Relaxed surfaces of SmMoO4Cl (C2/m)

Miller indices refer to the conventional cell with roughly a = 10.5 Å, b = 7.5 Å, c = 7.0 Å, beta = 106.8°. A slab's termination, or an adsorbate's site, needn't be the most stable one. Unless it was free, the lattice is the bulk crystal's, which may come from another functional.

A (010) slab (10 Cl, 10 Mo, 40 O and 10 Sm atoms), relaxed in r2SCAN+rVV10 with the first 18 atoms held:
70
Lattice="6.893 0 0 3.0066 9.9115 0 0 0 32.9018" pbc="T T F"
O 1.954 3.004 14.143
O 7.946 6.907 14.143
O 6.443 1.952 15.082
O 3.457 7.96 15.082
O 1.533 0.387 16.451
Mo 5.456 1.358 16.451
O 3.854 2.039 16.451
Sm 1.599 2.754 16.451
Cl 6.707 4.857 16.451
Cl 3.193 5.055 16.451
Sm 8.301 7.157 16.451
O 6.045 7.873 16.451
Mo 4.443 8.553 16.451
O 8.367 9.524 16.451
O 6.443 1.952 17.819
O 3.457 7.96 17.819
O 1.954 3.004 18.759
O 7.946 6.907 18.759
O 6.524 1.916 7.801
O 3.375 7.996 7.801
O 3.838 2.086 8.93
O 6.061 7.825 8.93
Cl 6.773 4.885 8.97
Cl 3.127 5.027 8.97
O 1.57 0.354 9.127
Mo 5.454 1.401 9.081
Mo 4.445 8.511 9.081
O 8.33 9.557 9.127
Sm 1.572 2.7 9.159
Sm 8.328 7.211 9.159
O 6.417 2.015 10.487
O 3.482 7.897 10.487
O 1.959 2.981 11.402
O 7.941 6.931 11.402
Cl 1.689 0.099 12.791
Sm 6.789 2.195 12.768
O 4.538 2.937 12.799
Mo 2.933 3.6 12.776
O 6.884 4.567 12.765
O 3.016 5.344 12.765
Mo 6.966 6.312 12.776
O 5.361 6.974 12.799
Sm 3.111 7.717 12.768
Cl 8.211 9.812 12.791
Cl 1.689 0.099 20.111
Sm 6.789 2.195 20.133
O 4.538 2.937 20.103
Mo 2.933 3.6 20.125
O 6.884 4.567 20.137
O 3.016 5.344 20.137
Mo 6.966 6.312 20.125
O 5.361 6.974 20.103
Sm 3.111 7.717 20.133
Cl 8.211 9.812 20.111
O 1.959 2.981 21.5
O 7.941 6.931 21.5
O 6.417 2.015 22.415
O 3.482 7.897 22.415
Sm 1.572 2.7 23.742
Sm 8.328 7.211 23.742
O 1.57 0.354 23.775
Mo 5.454 1.401 23.821
Mo 4.445 8.511 23.821
O 8.33 9.557 23.775
Cl 6.773 4.885 23.932
Cl 3.127 5.027 23.932
O 3.838 2.086 23.972
O 6.061 7.825 23.972
O 6.524 1.916 25.101
O 3.375 7.996 25.101
